Relaxed point defects in Ca5Ge3O11 (P-1)

Each is one defect in a periodic cell, named by the atoms that it adds and removes. Nearby atoms may have rearranged, and its site needn't be the most stable one. Unless it was free, the lattice is the bulk crystal's, which may come from another functional.

Rb in place of one Ca atom (Ca29Ge18O66Rb, charge +1), loosely relaxed in HSE06:
114
Lattice="8.4676 6.8162 -0.0013 -5.9065 0.6743 10.9418 6.5049 -6.1429 10.9605" pbc="T T T"
Ge 1.9 1.562 0.074
O 6.026 4.728 0.976
O 4.729 1.741 2.288
Rb 0.251 0.239 2.488
Ca 7.395 3.683 2.602
Ge 4.056 3.17 2.993
O 5.324 4.184 3.685
O 7.571 2.078 4.249
O 7.829 5.378 4.258
O 6.823 6.538 4.279
O 2.481 0.089 4.387
O 0.703 2.354 4.405
O 3.496 2.714 4.689
Ge 2.118 1.627 5.133
Ca 2.19 -1.878 5.36
Ca 3.827 5.005 5.445
Ca 5.777 2.539 5.527
Ge 5.917 -0.93 5.814
Ge 7.423 5.91 5.994
O 4.526 -1.995 6.258
O 6.052 4.833 6.361
O 0.43 -1.538 6.73
O 5.7 0.598 6.665
O -1.159 0.653 6.802
O 8.992 1.498 6.762
O 2.014 1.6 6.87
O 4.212 3.326 7.329
O 11.132 3.344 7.25
Ge 3.93 -2.455 7.953
Ge 5.475 4.326 8.05
Ca 7.657 0.295 8.229
Ca 2.119 3.599 8.238
Ca 0.827 0.211 8.28
Ca 4.145 1.117 8.338
Ca 11.047 1.22 8.344
Ca 8.968 3.573 8.262
Ca -2.793 1.095 8.374
O 5.182 -3.491 8.575
O 6.74 3.299 8.614
O 3.279 -1.007 8.657
O 10.034 -0.847 8.695
O 4.853 5.808 8.688
O -0.162 4.279 9.207
O 2.065 1.662 9.541
O 8.928 1.644 9.573
O 7.405 -1.564 9.676
O 12.77 0.502 9.718
O -1.026 0.644 9.744
O 0.581 -1.559 9.82
O 5.814 0.62 9.795
O 2.243 5.357 9.806
O 2.637 -3.779 10.401
O 4.185 3.095 10.479
Ge -0.72 -0.801 10.743
Ge 6.169 -0.843 10.714
Ca 4.94 -4.083 10.827
Ca 2.629 -1.418 10.947
Ca 6.484 2.63 10.862
Ca 4.286 5.447 10.926
Ca 9.256 -1.327 11.015
Ca -0.537 2.47 11.034
Ge 2.867 2.093 11.071
Ge 9.758 2.114 11.071
O 4.855 -1.829 11.321
O 6.473 4.948 11.28
O -3.47 0.759 11.82
O 7.13 -3.732 11.898
O 3.265 0.634 11.993
O 10.059 0.624 11.977
O 1.54 2.717 12.059
O 8.547 2.864 12.113
O 7.01 -0.355 12.223
O -0.044 -0.19 12.27
O 4.085 -4.503 12.997
O 3.749 4.696 13.091
O 2.313 -1.984 13.248
O 5.778 2.312 13.165
O 9.34 -1.956 13.27
Ca 11.676 0.173 13.448
Ca 4.958 0.16 13.467
Ca 0.027 -2.222 13.587
Ca -2.01 0.29 13.567
Ca 1.501 0.881 13.585
Ca 8.28 1.051 13.597
Ca 7.086 -2.273 13.656
Ge 3.574 -3.053 13.798
Ge 5.06 3.778 13.772
O 4.865 -2.069 14.515
O -2.192 -1.961 14.472
O 0.052 -0.187 15.024
O 6.97 -0.171 15.093
O 10.187 0.713 15.13
O 3.445 0.66 15.166
O 8.625 2.96 15.248
O 3.032 -3.544 15.527
O 4.471 3.327 15.49
Ge 1.601 -4.56 15.968
Ge 3.147 2.203 15.972
Ca 3.373 -1.235 16.307
Ca 5.287 -3.679 16.439
Ca 6.721 3.219 16.393
Ge 6.974 -0.213 16.83
O 5.631 -1.318 17.377
O 1.484 -0.925 17.472
O 8.435 -0.835 17.606
O 6.711 1.336 17.619
O 1.638 -4.646 17.704
O 3.93 -2.86 18.429
Ca 1.532 -2.578 19.104
Ge 4.938 -1.582 19.074
Ca 8.768 1.045 19.188
O 1.704 -4.455 20.464
Ge 7.098 -0.463 21.225
O 3.853 -2.882 21.451

Rb in place of one Ca atom (Ca29Ge18O66Rb, charge -1), loosely relaxed in HSE06:
114
Lattice="8.4676 6.8162 -0.0013 -5.9065 0.6743 10.9418 6.5049 -6.1429 10.9605" pbc="T T T"
O 5.24 4.268 0.144
O 7.278 5.686 1.312
O 4.756 1.62 2.204
Rb 0.361 0.465 2.711
Ca 7.567 3.939 2.751
Ge 4.143 3.057 2.946
O 5.373 4.129 3.596
O 7.306 5.872 4.225
O 7.641 2.212 4.341
O 2.532 0.064 4.397
O 0.849 2.485 4.586
O 3.653 2.617 4.696
Ge 2.24 1.598 5.191
Ca 2.233 -1.884 5.408
Ca 3.754 4.921 5.399
Ca 5.84 2.6 5.629
Ge 5.883 -0.862 5.881
Ge 7.362 5.916 5.936
O 4.483 -1.914 6.331
O 5.951 4.891 6.403
O 0.369 -1.57 6.65
O -1.255 0.661 6.737
O 5.699 0.663 6.743
O 8.998 1.496 6.817
O 2.154 1.45 6.92
O 11.132 3.372 7.331
O 4.155 3.366 7.393
Ge 3.903 -2.396 8.04
Ge 5.396 4.402 8.105
Ca 1.95 3.559 8.217
Ca 0.756 0.26 8.313
Ca 7.683 0.284 8.298
Ca 8.949 3.572 8.275
Ca 11.092 1.149 8.391
Ca -2.803 1.189 8.435
Ca 4.132 1.174 8.439
O -0.296 3.343 8.508
O 5.188 -3.397 8.622
O 6.697 3.388 8.647
O 3.248 -0.956 8.746
O 4.789 5.873 8.78
O 9.02 1.639 9.602
O 2.037 1.665 9.632
O 7.481 -1.52 9.747
O 2.032 5.248 9.733
O 0.547 -1.571 9.822
O -1.052 0.617 9.791
O 12.813 0.627 9.789
O 5.867 0.651 9.855
O 2.662 -3.702 10.524
O 4.178 3.132 10.57
Ge -0.738 -0.814 10.78
Ge 6.232 -0.819 10.782
Ca -0.515 2.668 10.837
Ca 4.972 -4.116 10.868
Ca 6.461 2.691 10.908
Ge 8.304 -4.626 11.026
Ca 2.601 -1.357 11.026
Ca 9.52 -1.402 10.992
Ca 4.102 5.494 11.01
Ge 9.81 2.121 11.128
Ge 2.821 2.174 11.146
O 4.861 -1.756 11.354
O 6.403 5.009 11.361
O 7.119 -3.665 11.901
O -3.566 0.749 11.858
O 3.173 0.718 12.098
O 10.15 0.656 12.066
O 1.55 2.919 12.125
O 8.554 2.881 12.125
O 0.02 -0.297 12.31
O 7.016 -0.328 12.308
O 4.186 -4.491 13.077
O 5.806 2.291 13.183
O 9.361 -2.11 13.282
O 2.373 -1.996 13.322
O 3.906 4.777 13.275
Ca -2.053 0.203 13.489
Ca 4.922 0.156 13.486
Ca 11.904 0.189 13.523
Ca 1.351 1.082 13.608
Ca 8.343 1.055 13.605
Ca 0.125 -2.222 13.656
Ca 7.137 -2.237 13.687
Ge 3.634 -3.061 13.861
Ge 5.168 3.75 13.868
O 4.92 -2.068 14.561
O -2.057 -2.025 14.576
O 0.065 -0.133 15.09
O 7.002 -0.121 15.078
O 3.402 0.681 15.193
O 10.302 0.676 15.176
O 8.692 2.919 15.276
O 3.088 -3.58 15.569
O 4.58 3.276 15.58
Ge 1.665 -4.601 16.015
Ge 3.186 2.214 16.025
Ca 3.267 -1.249 16.322
Ca 6.843 3.261 16.513
Ca 5.371 -3.546 16.568
Ge 6.931 -0.205 16.813
O 5.509 -1.218 17.264
O 1.423 -0.887 17.555
O 8.384 -0.881 17.556
O 6.74 1.339 17.644
O 1.591 -4.679 17.746
O 3.695 -2.768 18.218
Ge 4.921 -1.741 18.982
Ca 1.532 -2.565 19.189
Ca 8.726 0.945 19.227
O 4.265 -0.277 19.632
O 1.535 -4.506 20.504
O 3.724 -3.033 21.23
Ge 7.21 -0.196 21.646

Rb in place of one Ca atom (Ca29Ge18O66Rb, atomic moments summing to 0.9 μB), loosely relaxed in HSE06:
114
Lattice="8.4676 6.8162 -0.0013 -5.9065 0.6743 10.9418 6.5049 -6.1429 10.9605" pbc="T T T"
O 5.311 4.3 0.171
O 7.04 5.567 1.335
O 4.745 1.628 2.219
Rb 0.331 0.391 2.641
Ca 7.548 3.88 2.806
Ge 4.111 3.054 2.964
O 5.348 4.119 3.616
O 7.288 5.873 4.21
O 2.501 0.057 4.386
O 7.627 2.181 4.373
O 0.802 2.439 4.533
O 3.604 2.616 4.697
Ge 2.193 1.587 5.176
Ca 2.229 -1.887 5.401
Ca 3.743 4.91 5.42
Ca 5.803 2.582 5.618
Ge 5.885 -0.868 5.869
Ge 7.364 5.915 5.922
O 4.488 -1.922 6.319
O 5.961 4.877 6.389
O 0.366 -1.575 6.641
O -1.25 0.663 6.72
O 5.687 0.652 6.74
O 9.043 1.456 6.828
O 2.115 1.477 6.909
O 11.133 3.374 7.325
O 4.16 3.359 7.385
Ge 3.903 -2.389 8.026
Ge 5.415 4.387 8.083
Ca 1.973 3.554 8.224
Ca 0.776 0.234 8.298
Ca 7.641 0.324 8.284
Ca 8.951 3.568 8.269
Ca -2.794 1.171 8.405
Ca 4.125 1.174 8.435
Ca 11.081 1.173 8.373
O 5.191 -3.373 8.63
O 6.703 3.362 8.638
O 3.24 -0.951 8.73
O -0.247 3.444 8.666
O 4.81 5.861 8.758
O 9.02 1.628 9.609
O 2.02 1.664 9.642
O 7.475 -1.504 9.724
O 2.112 5.297 9.735
O 0.56 -1.583 9.816
O -1.052 0.593 9.763
O 5.853 0.656 9.849
O 12.867 0.687 9.756
O 2.666 -3.711 10.525
O 4.176 3.12 10.555
Ge -0.724 -0.826 10.768
Ge 6.229 -0.808 10.771
Ca 4.973 -4.046 10.873
Ca -0.488 2.54 10.88
Ca 6.474 2.672 10.908
Ge 8.349 -4.609 11.035
Ca 2.599 -1.354 11.019
Ca 9.41 -1.366 11.034
Ca 4.202 5.46 10.989
Ge 9.813 2.115 11.132
Ge 2.822 2.168 11.151
O 4.866 -1.74 11.366
O 6.434 4.984 11.359
O -3.548 0.737 11.838
O 7.13 -3.679 11.898
O 10.158 0.648 12.074
O 3.182 0.711 12.093
O 1.548 2.905 12.138
O 8.556 2.868 12.129
O 0.018 -0.269 12.29
O 7.041 -0.333 12.287
O 4.185 -4.486 13.077
O 5.796 2.294 13.182
O 3.876 4.77 13.248
O 9.355 -2.088 13.285
O 2.358 -1.992 13.311
Ca -2.049 0.21 13.506
Ca 4.924 0.155 13.481
Ca 0.104 -2.22 13.64
Ca 11.846 0.228 13.619
Ca 1.382 1.045 13.622
Ca 8.321 1.059 13.617
Ca 7.122 -2.25 13.684
Ge 3.625 -3.05 13.849
Ge 5.146 3.753 13.858
O 4.905 -2.056 14.56
O -2.081 -2.018 14.561
O 0.053 -0.139 15.079
O 6.995 -0.136 15.087
O 3.407 0.675 15.184
O 10.253 0.68 15.214
O 8.677 2.938 15.27
O 3.08 -3.578 15.558
O 4.558 3.283 15.57
Ge 1.645 -4.576 16.014
Ge 3.19 2.197 16.035
Ca 3.283 -1.243 16.321
Ca 5.344 -3.56 16.524
Ca 6.821 3.262 16.495
Ge 6.937 -0.204 16.822
O 5.526 -1.231 17.293
O 1.436 -0.872 17.542
O 8.386 -0.872 17.583
O 6.748 1.344 17.645
O 1.602 -4.623 17.744
O 3.728 -2.765 18.264
Ge 4.955 -1.735 19.012
Ca 1.524 -2.548 19.163
Ca 8.788 0.989 19.181
O 4.384 -0.283 19.76
O 1.617 -4.47 20.482
O 3.794 -2.982 21.333
Ge 7.274 -0.131 21.539
